Relaxed structures: Pnma NaMgF3(101) on Pm-3m KMgF3(100)

1 cell of NaMgF3(101) on 4 of KMgF3(100), with [10-1] along [010]; the film is strained by +4.6% and +4.3% in the plane and −2.3% along its normal. The learned potential PET-MAD placed the film on the substrate, for up to three pairs of terminations. DFT then relaxed up to 6 Å on each side of the interface, with the rest of the substrate held and the rest of the film rigid, and the same atoms of each slab alone.

The interface (120 F, 20 K, 40 Mg and 20 Na atoms), relaxed in r2SCAN+rVV10:
200
Lattice="7.9 0 0 0 7.9 0 0 0 50.4" pbc="T T F"
F 1.966 0 6.885
F 5.916 0 6.885
F 3.947 1.976 6.885
F 7.897 1.976 6.885
F 1.966 3.95 6.885
F 5.916 3.95 6.885
F 3.947 5.926 6.885
F 7.897 5.926 6.885
Mg 1.971 1.976 6.995
Mg 5.921 1.976 6.995
Mg 1.971 5.926 6.995
Mg 5.921 5.926 6.995
F 1.974 1.975 8.934
F 5.924 1.975 8.934
K 3.947 3.949 8.879
K 7.897 3.949 8.879
F 1.974 5.925 8.934
F 5.924 5.925 8.934
K 3.947 7.899 8.879
K 7.897 7.899 8.879
F 1.971 0.001 10.907
F 5.921 0.001 10.907
Mg 1.976 1.976 10.915
F 3.948 1.975 10.906
Mg 5.926 1.976 10.915
F 7.898 1.975 10.906
F 1.971 3.95 10.907
F 5.921 3.95 10.907
Mg 1.976 5.926 10.915
F 3.948 5.925 10.906
Mg 5.926 5.926 10.915
F 7.898 5.925 10.906
K 0 0 12.895
K 3.95 0 12.895
F 1.975 1.975 12.895
F 5.925 1.975 12.895
K 0 3.95 12.895
K 3.95 3.95 12.895
F 1.975 5.925 12.895
F 5.925 5.925 12.895
F 1.975 0 14.87
F 5.925 0 14.87
F 0 1.975 14.87
Mg 1.975 1.975 14.87
F 3.95 1.975 14.87
Mg 5.925 1.975 14.87
F 1.975 3.95 14.87
F 5.925 3.95 14.87
F 0 5.925 14.87
Mg 1.975 5.925 14.87
F 3.95 5.925 14.87
Mg 5.925 5.925 14.87
K 0 0 16.845
K 3.95 0 16.845
F 1.975 1.975 16.845
F 5.925 1.975 16.845
K 0 3.95 16.845
K 3.95 3.95 16.845
F 1.975 5.925 16.845
F 5.925 5.925 16.845
F 1.975 0 18.82
F 5.925 0 18.82
F 0 1.975 18.82
Mg 1.975 1.975 18.82
F 3.95 1.975 18.82
Mg 5.925 1.975 18.82
F 1.975 3.95 18.82
F 5.925 3.95 18.82
F 0 5.925 18.82
Mg 1.975 5.925 18.82
F 3.95 5.925 18.82
Mg 5.925 5.925 18.82
F 1.989 1.961 20.802
F 5.911 1.994 20.803
K 0 3.95 20.795
K 3.952 3.948 20.801
F 1.988 5.938 20.803
F 5.912 5.906 20.804
K 0.001 7.899 20.795
K 3.951 7.898 20.798
F 5.918 -0.001 22.734
F 0.002 1.973 22.749
F 1.978 3.95 22.75
F 0.001 5.925 22.749
F 1.978 -0.001 22.815
Mg 1.971 1.984 22.785
F 3.952 1.979 22.817
Mg 5.932 1.972 22.785
F 5.926 3.95 22.835
Mg 1.972 5.918 22.784
F 3.951 5.919 22.817
Mg 5.932 5.929 22.787
K 0.004 7.896 24.739
K 3.942 7.899 24.71
F 6.018 1.867 24.771
F 1.898 2.054 24.772
K 3.944 3.949 24.771
K 7.895 3.948 24.778
F 1.897 5.845 24.772
F 6.014 6.029 24.772
F 5.906 3.949 26.532
F 1.818 0.002 26.607
F 3.965 1.83 26.582
F 3.963 6.074 26.587
Mg 2.001 1.975 26.755
Mg 5.924 1.992 26.75
Mg 2.001 5.926 26.756
Mg 5.921 5.904 26.752
F 2.143 3.951 26.933
F 0.015 2.083 26.976
F 0.014 5.816 26.973
F 6.05 7.899 27.007
Na 3.978 7.885 28.415
Na 0.169 7.886 28.472
F 5.609 2.337 28.644
F 5.6 5.555 28.643
F 2.299 1.636 28.656
Na 7.629 3.944 28.704
F 2.279 6.277 28.656
Na 3.8 3.91 28.784
F 1.697 3.946 30.045
F 7.835 1.609 30.165
F 7.83 6.279 30.165
F 5.418 7.896 30.245
Mg 1.899 1.98 30.51
Mg 5.862 1.972 30.516
Mg 1.898 5.91 30.509
Mg 5.859 5.917 30.515
F 3.882 2.315 30.848
F 6.295 3.943 30.757
F 3.88 5.583 30.851
F 2.111 7.896 30.95
Na 0.004 7.896 32.108
Na 4.066 7.891 32.216
F 6.178 1.558 32.383
F 1.463 2.381 32.357
F 1.46 5.509 32.357
F 6.184 6.33 32.381
Na 3.571 3.95 32.525
Na 7.636 3.943 32.633
F 5.533 3.947 33.758
F 3.757 1.613 33.872
F 3.757 6.274 33.867
F 1.335 7.895 33.973
Mg 1.782 1.97 34.22
Mg 5.732 1.969 34.22
Mg 1.78 5.92 34.22
Mg 5.73 5.919 34.218
F 2.225 3.944 34.467
F 7.707 2.324 34.571
F 7.708 5.564 34.572
F 5.927 7.892 34.679
Na 3.826 7.896 35.808
Na 7.888 7.891 35.916
F 2.1 1.558 36.083
F 5.285 2.381 36.057
F 5.283 5.509 36.057
F 2.106 6.33 36.081
Na 7.393 3.95 36.225
Na 3.559 3.943 36.333
F 1.455 3.947 37.458
F 7.58 1.613 37.572
F 7.579 6.274 37.566
F 5.157 7.895 37.673
Mg 1.654 1.969 37.92
Mg 5.604 1.97 37.92
Mg 1.653 5.919 37.918
Mg 5.602 5.92 37.92
F 6.047 3.944 38.167
F 3.629 2.324 38.271
F 3.63 5.564 38.272
F 1.849 7.892 38.378
Na 7.64 7.895 39.488
Na 3.781 7.895 39.621
F 5.908 1.554 39.801
F 1.232 2.392 39.765
F 1.228 5.5 39.766
F 5.911 6.336 39.8
Na 3.369 3.946 39.917
Na 7.417 3.942 40.011
F 5.341 3.947 41.227
F 3.535 1.641 41.3
F 3.534 6.25 41.297
F 1.169 7.896 41.288
Mg 1.56 1.976 41.64
Mg 1.558 5.916 41.64
Mg 5.493 1.927 41.672
Mg 5.492 5.965 41.671
F 1.965 3.946 41.873
F 7.473 2.267 41.982
F 7.471 5.627 41.984
F 5.698 7.896 42.172
Na 3.46 7.893 43.207
Na 7.89 7.896 43.203
Na 6.787 3.947 43.38
F 1.797 1.549 43.496
F 5.138 2.411 43.514
Na 3.512 3.945 43.472
F 5.135 5.484 43.515
F 1.796 6.344 43.495

The strained slab of Pnma NaMgF3(101) alone (60 F, 20 Mg and 20 Na atoms), relaxed in r2SCAN+rVV10:
100
Lattice="7.9 0 0 0 7.9 0 0 0 30.24" pbc="T T F"
F 5.971 3.95 6.537
F 3.949 1.866 6.635
F 3.948 6.04 6.638
F 1.803 0.002 6.725
Mg 2.014 1.958 7.018
Mg 5.875 2.046 6.981
Mg 2.012 5.945 7.016
Mg 5.878 5.853 6.978
F 2.052 3.951 7.121
F 5.981 0.002 7.157
F 7.896 2.037 7.187
F 7.895 5.868 7.178
Na 4.007 7.892 8.514
Na 0.035 0.006 8.562
F 5.554 2.378 8.833
Na 7.711 3.95 8.835
F 5.554 5.518 8.83
F 2.367 1.63 8.865
F 2.364 6.266 8.866
Na 3.757 3.949 9.01
F 1.714 3.946 10.235
F 7.837 1.617 10.322
F 7.835 6.27 10.317
F 5.441 7.896 10.404
Mg 1.905 1.968 10.708
Mg 5.864 1.982 10.703
Mg 1.902 5.923 10.707
Mg 5.865 5.91 10.702
F 6.309 3.945 10.946
F 3.887 2.306 11.069
F 3.886 5.586 11.064
F 2.103 7.895 11.159
Na 0.004 7.896 12.296
Na 4.066 7.891 12.404
F 1.463 2.381 12.545
F 1.46 5.509 12.546
F 6.178 1.558 12.571
F 6.184 6.33 12.57
Na 3.571 3.95 12.713
Na 7.636 3.943 12.821
F 5.533 3.947 13.946
F 3.757 1.613 14.061
F 3.757 6.274 14.055
F 1.335 7.895 14.161
Mg 1.782 1.97 14.408
Mg 5.732 1.969 14.408
Mg 1.78 5.92 14.409
Mg 5.73 5.919 14.407
F 2.225 3.944 14.656
F 7.707 2.324 14.76
F 7.708 5.564 14.76
F 5.927 7.892 14.867
Na 3.826 7.896 15.996
Na 7.888 7.891 16.104
F 5.285 2.381 16.245
F 5.283 5.509 16.245
F 2.1 1.558 16.271
F 2.106 6.33 16.27
Na 7.393 3.95 16.413
Na 3.559 3.943 16.521
F 1.455 3.947 17.646
F 7.58 1.613 17.76
F 7.579 6.274 17.755
F 5.157 7.895 17.861
Mg 1.654 1.969 18.108
Mg 5.604 1.97 18.108
Mg 1.653 5.919 18.107
Mg 5.602 5.92 18.109
F 6.047 3.944 18.356
F 3.629 2.324 18.459
F 3.63 5.564 18.46
F 1.849 7.892 18.567
Na 7.64 7.895 19.677
Na 3.781 7.895 19.809
F 5.908 1.554 19.99
F 1.232 2.392 19.954
F 1.228 5.5 19.954
F 5.911 6.336 19.988
Na 3.369 3.946 20.105
Na 7.417 3.942 20.199
F 5.341 3.947 21.416
F 3.535 1.641 21.489
F 3.534 6.25 21.485
F 1.169 7.896 21.476
Mg 1.56 1.976 21.828
Mg 1.558 5.916 21.828
Mg 5.493 1.927 21.86
Mg 5.492 5.965 21.859
F 1.965 3.946 22.062
F 7.473 2.267 22.17
F 7.471 5.627 22.172
F 5.698 7.896 22.36
Na 3.46 7.893 23.395
Na 7.89 7.896 23.392
Na 6.787 3.947 23.568
F 1.797 1.549 23.685
F 5.138 2.411 23.702
Na 3.512 3.945 23.661
F 5.135 5.484 23.703
F 1.796 6.344 23.683

The interface (120 F, 20 K, 40 Mg and 20 Na atoms), relaxed in r2SCAN+rVV10:
200
Lattice="7.9 0 0 0 7.9 0 0 0 50.4" pbc="T T F"
F 1.971 1.975 6.756
F 5.921 1.975 6.756
K 3.949 3.949 6.831
K 7.899 3.949 6.831
F 1.971 5.925 6.756
F 5.921 5.925 6.756
K 3.949 7.899 6.831
K 7.899 7.899 6.831
Mg 1.972 1.975 8.735
Mg 5.922 1.975 8.735
Mg 1.972 5.925 8.735
Mg 5.922 5.925 8.735
F 1.974 0 8.752
F 5.924 0 8.752
F 3.948 1.975 8.75
F 7.898 1.975 8.75
F 1.974 3.95 8.752
F 5.924 3.95 8.752
F 3.948 5.925 8.75
F 7.898 5.925 8.75
F 1.973 1.975 10.728
F 5.923 1.975 10.728
K 3.947 3.946 10.739
K 7.897 3.946 10.739
F 1.973 5.925 10.728
F 5.923 5.925 10.728
K 3.947 7.896 10.739
K 7.897 7.896 10.739
F 1.975 0 12.714
F 5.925 0 12.714
F 0 1.975 12.714
Mg 1.975 1.975 12.714
F 3.95 1.975 12.714
Mg 5.925 1.975 12.714
F 1.975 3.95 12.714
F 5.925 3.95 12.714
F 0 5.925 12.714
Mg 1.975 5.925 12.714
F 3.95 5.925 12.714
Mg 5.925 5.925 12.714
K 0 0 14.689
K 3.95 0 14.689
F 1.975 1.975 14.689
F 5.925 1.975 14.689
K 0 3.95 14.689
K 3.95 3.95 14.689
F 1.975 5.925 14.689
F 5.925 5.925 14.689
F 1.975 0 16.664
F 5.925 0 16.664
F 0 1.975 16.664
Mg 1.975 1.975 16.664
F 3.95 1.975 16.664
Mg 5.925 1.975 16.664
F 1.975 3.95 16.664
F 5.925 3.95 16.664
F 0 5.925 16.664
Mg 1.975 5.925 16.664
F 3.95 5.925 16.664
Mg 5.925 5.925 16.664
K 0 0 18.639
K 3.95 0 18.639
F 1.975 1.975 18.639
F 5.925 1.975 18.639
K 0 3.95 18.639
K 3.95 3.95 18.639
F 1.975 5.925 18.639
F 5.925 5.925 18.639
F 1.968 0 20.581
F 5.927 0 20.649
F 0.001 1.979 20.646
Mg 1.982 1.971 20.622
F 3.951 1.976 20.596
Mg 5.922 1.985 20.621
F 5.928 3.952 20.594
F 0 5.922 20.645
Mg 1.981 5.932 20.622
F 3.95 5.924 20.597
Mg 5.921 5.92 20.62
F 1.972 3.95 20.662
K 7.894 0.001 22.559
F 2.055 1.871 22.608
F 5.853 2.056 22.608
K 3.957 3.951 22.609
K 7.897 3.953 22.612
F 5.854 5.85 22.608
F 2.056 6.025 22.606
K 3.951 7.898 22.584
F 0.013 1.861 24.432
F 1.985 3.951 24.371
F 0.011 6.038 24.427
F 5.803 7.899 24.433
Mg 1.971 1.995 24.587
Mg 5.947 1.975 24.59
Mg 1.971 5.907 24.587
Mg 5.947 5.926 24.588
F 2.064 0.001 24.838
F 3.962 2.049 24.802
F 6.058 3.95 24.771
F 3.961 5.853 24.802
Na 0.006 7.897 26.258
Na 4.116 7.895 26.313
F 6.222 1.628 26.493
F 1.674 2.348 26.482
Na 3.664 3.949 26.542
F 1.67 5.555 26.479
F 6.224 6.274 26.491
Na 7.751 3.946 26.623
F 5.633 3.948 27.882
F 3.877 1.607 28.018
F 3.879 6.286 28.014
F 1.462 0 28.079
Mg 5.844 1.983 28.348
Mg 5.845 5.91 28.344
Mg 1.907 1.978 28.356
Mg 1.908 5.923 28.354
F 2.345 3.95 28.605
F 7.828 2.322 28.67
F 7.829 5.577 28.67
F 6.06 7.898 28.783
Na 3.942 7.895 29.931
Na 0.102 7.897 30.046
F 2.209 1.557 30.223
F 5.426 2.38 30.2
F 5.43 5.512 30.198
F 2.214 6.337 30.223
Na 7.544 3.953 30.342
Na 3.708 3.947 30.465
F 1.591 3.947 31.608
F 7.716 1.613 31.722
F 7.715 6.274 31.717
F 5.293 7.895 31.823
Mg 1.79 1.969 32.07
Mg 5.74 1.969 32.07
Mg 1.789 5.919 32.068
Mg 5.738 5.92 32.07
F 6.183 3.944 32.317
F 3.765 2.323 32.421
F 3.766 5.564 32.422
F 1.985 7.891 32.529
Na 7.785 7.896 33.658
Na 3.946 7.891 33.766
F 6.059 1.557 33.933
F 1.343 2.381 33.907
F 1.341 5.509 33.907
F 6.064 6.33 33.931
Na 3.452 3.949 34.075
Na 7.517 3.943 34.183
F 5.414 3.947 35.308
F 3.638 1.613 35.422
F 3.638 6.274 35.417
F 1.215 7.895 35.523
Mg 1.662 1.969 35.77
Mg 5.612 1.969 35.77
Mg 1.66 5.92 35.77
Mg 5.611 5.919 35.768
F 2.105 3.944 36.017
F 7.588 2.323 36.121
F 7.588 5.564 36.122
F 5.808 7.891 36.229
Na 3.707 7.896 37.358
Na 7.768 7.891 37.466
F 1.981 1.557 37.633
F 5.166 2.381 37.607
F 5.163 5.509 37.607
F 1.986 6.33 37.631
Na 7.274 3.949 37.775
Na 3.439 3.943 37.883
F 1.342 3.945 39.012
F 7.46 1.63 39.126
F 7.46 6.255 39.118
F 5.039 7.895 39.226
Mg 1.542 1.972 39.469
Mg 5.48 1.962 39.475
Mg 1.543 5.917 39.468
Mg 5.479 5.927 39.475
F 5.908 3.945 39.778
F 3.508 2.321 39.854
F 3.509 5.568 39.858
F 1.728 7.894 39.947
Na 7.571 7.895 41.159
F 5.77 1.555 41.347
F 1.095 2.331 41.315
F 1.09 5.566 41.315
F 5.775 6.334 41.344
Na 3.642 7.896 41.333
Na 3.349 3.945 41.623
Na 7.337 3.947 41.692
F 3.433 1.911 43.007
F 5.343 3.948 43.018
F 3.434 5.985 43.001
F 1.366 7.899 43.06
Mg 5.451 1.902 43.196
Mg 1.421 1.989 43.166
Mg 1.42 5.908 43.164
Mg 5.451 5.994 43.195
F 7.382 2.09 43.527
F 1.616 3.949 43.46
F 7.383 5.809 43.529
F 5.355 7.898 43.644

The strained slab of Pnma NaMgF3(101) alone (60 F, 20 Mg and 20 Na atoms), relaxed in r2SCAN+rVV10:
100
Lattice="7.9 0 0 0 7.9 0 0 0 30.24" pbc="T T F"
F 6.212 1.535 6.536
F 6.213 6.358 6.535
F 1.64 2.402 6.553
F 1.64 5.489 6.553
Na 7.83 7.897 6.564
Na 4.559 7.896 6.66
Na 3.441 3.947 6.825
Na 7.876 3.946 6.84
F 5.64 3.946 7.881
F 3.871 1.662 8.069
F 3.871 6.229 8.066
F 1.462 7.896 8.18
Mg 1.884 1.967 8.405
Mg 5.852 2.012 8.375
Mg 1.884 5.924 8.404
Mg 5.851 5.88 8.375
F 7.808 2.305 8.758
F 2.281 3.946 8.755
F 7.809 5.587 8.757
F 6.006 7.896 8.823
Na 3.928 7.896 10.029
Na 0.072 7.895 10.129
F 5.433 2.387 10.249
F 5.431 5.504 10.249
F 2.213 1.549 10.283
F 2.215 6.341 10.282
Na 7.557 3.947 10.424
Na 3.704 3.945 10.551
F 1.591 3.947 11.669
F 7.716 1.613 11.783
F 7.715 6.274 11.777
F 5.293 7.895 11.883
Mg 1.79 1.969 12.13
Mg 5.74 1.969 12.13
Mg 1.789 5.919 12.129
Mg 5.738 5.92 12.131
F 6.183 3.944 12.378
F 3.765 2.323 12.482
F 3.766 5.564 12.482
F 1.985 7.891 12.589
Na 7.785 7.896 13.718
Na 3.946 7.891 13.826
F 6.059 1.557 13.993
F 1.343 2.381 13.967
F 1.341 5.509 13.968
F 6.064 6.33 13.992
Na 3.452 3.949 14.135
Na 7.517 3.943 14.243
F 5.414 3.947 15.369
F 3.638 1.613 15.483
F 3.638 6.274 15.477
F 1.215 7.895 15.583
Mg 1.662 1.969 15.83
Mg 5.612 1.969 15.83
Mg 1.66 5.92 15.831
Mg 5.611 5.919 15.829
F 2.105 3.944 16.078
F 7.588 2.323 16.182
F 7.588 5.564 16.182
F 5.808 7.891 16.289
Na 3.707 7.896 17.418
Na 7.768 7.891 17.526
F 1.981 1.557 17.693
F 5.166 2.381 17.667
F 5.163 5.509 17.668
F 1.986 6.33 17.692
Na 7.274 3.949 17.835
Na 3.439 3.943 17.943
F 1.342 3.945 19.073
F 7.46 1.63 19.186
F 7.46 6.255 19.179
F 5.039 7.895 19.286
Mg 1.542 1.972 19.529
Mg 5.48 1.962 19.535
Mg 1.543 5.917 19.529
Mg 5.479 5.927 19.535
F 5.908 3.945 19.839
F 3.508 2.321 19.915
F 3.509 5.568 19.918
F 1.728 7.894 20.007
Na 7.571 7.895 21.219
F 5.77 1.555 21.407
F 1.095 2.331 21.375
F 1.09 5.566 21.375
F 5.775 6.334 21.404
Na 3.642 7.896 21.393
Na 3.349 3.945 21.683
Na 7.337 3.947 21.752
F 3.433 1.911 23.067
F 5.343 3.948 23.079
F 3.434 5.985 23.062
F 1.366 7.899 23.121
Mg 1.421 1.989 23.226
Mg 1.42 5.908 23.225
Mg 5.451 1.902 23.256
Mg 5.451 5.994 23.255
F 1.616 3.949 23.521
F 7.382 2.09 23.587
F 7.383 5.809 23.589
F 5.355 7.898 23.704

The interface (120 F, 20 K, 40 Mg and 20 Na atoms), relaxed in r2SCAN+rVV10:
200
Lattice="7.9 0 0 0 7.9 0 0 0 50.4" pbc="T T F"
F 1.971 1.975 6.774
F 5.921 1.975 6.774
K 3.949 3.949 6.849
K 7.899 3.949 6.849
F 1.971 5.925 6.774
F 5.921 5.925 6.774
K 3.949 7.899 6.849
K 7.899 7.899 6.849
F 1.974 0 8.77
F 5.924 0 8.77
Mg 1.972 1.975 8.753
F 3.948 1.975 8.768
Mg 5.922 1.975 8.753
F 7.898 1.975 8.768
F 1.974 3.95 8.77
F 5.924 3.95 8.77
Mg 1.972 5.925 8.753
F 3.948 5.925 8.768
Mg 5.922 5.925 8.753
F 7.898 5.925 8.768
F 1.973 1.975 10.746
F 5.923 1.975 10.746
F 1.973 5.925 10.746
F 5.923 5.925 10.746
K 3.947 3.946 10.757
K 7.897 3.946 10.757
K 3.947 7.896 10.757
K 7.897 7.896 10.757
F 1.975 0 12.732
F 5.925 0 12.732
F 0 1.975 12.732
Mg 1.975 1.975 12.732
F 3.95 1.975 12.732
Mg 5.925 1.975 12.732
F 1.975 3.95 12.732
F 5.925 3.95 12.732
F 0 5.925 12.732
Mg 1.975 5.925 12.732
F 3.95 5.925 12.732
Mg 5.925 5.925 12.732
K 0 0 14.707
K 3.95 0 14.707
F 1.975 1.975 14.707
F 5.925 1.975 14.707
K 0 3.95 14.707
K 3.95 3.95 14.707
F 1.975 5.925 14.707
F 5.925 5.925 14.707
F 1.975 0 16.682
F 5.925 0 16.682
F 0 1.975 16.682
Mg 1.975 1.975 16.682
F 3.95 1.975 16.682
Mg 5.925 1.975 16.682
F 1.975 3.95 16.682
F 5.925 3.95 16.682
F 0 5.925 16.682
Mg 1.975 5.925 16.682
F 3.95 5.925 16.682
Mg 5.925 5.925 16.682
K 0 0 18.657
K 3.95 0 18.657
F 1.975 1.975 18.657
F 5.925 1.975 18.657
K 0 3.95 18.657
K 3.95 3.95 18.657
F 1.975 5.925 18.657
F 5.925 5.925 18.657
F 1.971 0.003 20.648
F 5.922 0.003 20.649
Mg 1.973 1.979 20.64
F 3.948 1.978 20.639
Mg 5.923 1.978 20.634
F 7.899 1.979 20.638
F 1.971 3.952 20.65
F -0.001 5.927 20.638
Mg 1.975 5.928 20.633
F 3.95 5.928 20.637
Mg 5.925 5.929 20.639
F 5.921 3.953 20.651
K 0.001 0.002 22.636
K 3.955 0.001 22.637
F 1.97 1.977 22.63
F 5.922 1.978 22.622
K 3.955 3.949 22.637
K 7.899 3.951 22.638
F 1.98 5.929 22.618
F 5.926 5.929 22.627
F 3.939 1.979 24.477
F 7.897 1.979 24.476
F 0.004 5.929 24.464
F 3.959 5.929 24.48
Mg 1.969 1.979 24.605
Mg 5.919 1.98 24.577
Mg 1.982 5.929 24.57
Mg 5.934 5.93 24.604
F 2.001 0.017 24.826
F 2.003 3.942 24.827
F 5.894 3.964 24.828
F 5.897 7.896 24.829
F 2 5.927 26.541
F 5.843 1.981 26.556
F 2.007 1.979 26.699
F 5.943 5.93 26.674
Mg 5.921 0.015 26.873
F 7.894 0.07 26.903
Mg 5.921 3.948 26.872
F 7.891 3.892 26.898
Mg 1.96 3.988 26.866
Mg 1.962 7.869 26.866
F 3.943 3.986 27.196
F 3.944 7.882 27.188
Na 7.856 1.979 28.458
Na 4.165 1.974 28.611
F 6.121 0.427 28.764
F 6.128 3.541 28.761
F 1.753 4.348 28.757
Na 3.676 5.913 28.774
F 1.761 7.506 28.757
Na 7.876 5.929 28.892
F 5.661 5.931 30.09
F 3.884 0.396 30.335
F 1.457 1.98 30.308
F 3.884 3.567 30.332
Mg 1.928 0.005 30.628
Mg 5.842 0 30.619
Mg 1.924 3.952 30.63
Mg 5.844 3.961 30.619
F 7.832 4.308 30.91
F 2.343 5.929 30.888
F 7.834 7.553 30.905
F 6.085 1.981 31.082
Na 3.957 1.981 32.219
Na 0.118 1.976 32.327
F 2.236 0.415 32.492
F 2.231 3.542 32.494
F 5.415 4.365 32.468
F 5.413 7.494 32.468
Na 7.524 5.934 32.636
Na 3.689 5.928 32.744
F 1.586 5.932 33.869
F 7.71 0.359 33.978
F 7.71 3.598 33.983
F 5.287 1.98 34.084
Mg 1.783 0.004 34.329
Mg 5.732 0.005 34.331
Mg 1.784 3.954 34.331
Mg 5.734 3.954 34.331
F 6.177 5.929 34.578
F 3.76 4.308 34.682
F 3.76 7.549 34.683
F 1.98 1.976 34.79
Na 7.779 1.981 35.919
Na 3.94 1.976 36.027
F 6.058 0.415 36.192
F 6.053 3.542 36.194
F 1.338 4.365 36.168
F 1.335 7.494 36.168
Na 3.446 5.934 36.336
Na 7.511 5.928 36.444
F 5.408 5.932 37.569
F 3.632 0.359 37.677
F 3.632 3.598 37.683
F 1.21 1.98 37.784
Mg 1.655 0.005 38.031
Mg 5.605 0.004 38.029
Mg 1.656 3.954 38.031
Mg 5.606 3.954 38.031
F 2.1 5.929 38.278
F 7.582 4.308 38.382
F 7.582 7.549 38.383
F 5.802 1.976 38.49
Na 3.693 1.98 39.599
Na 7.734 1.98 39.732
F 1.963 0.421 39.911
F 1.961 3.539 39.912
F 5.185 4.377 39.877
F 5.181 7.484 39.877
Na 7.321 5.93 40.028
Na 3.47 5.927 40.122
F 1.394 5.931 41.339
F 7.486 0.335 41.408
F 5.122 1.981 41.399
F 7.488 3.625 41.411
Mg 1.544 0.05 41.782
Mg 5.51 0.001 41.751
Mg 1.546 3.912 41.783
Mg 5.512 3.961 41.751
F 5.917 5.931 41.984
F 3.525 4.252 42.093
F 3.524 7.612 42.095
F 1.751 1.98 42.283
Na 3.943 1.981 43.314
Na 7.413 1.978 43.318
Na 2.84 5.932 43.491
F 5.749 0.428 43.606
F 5.75 3.534 43.607
F 1.19 4.396 43.625
Na 7.465 5.93 43.583
F 1.188 7.468 43.626
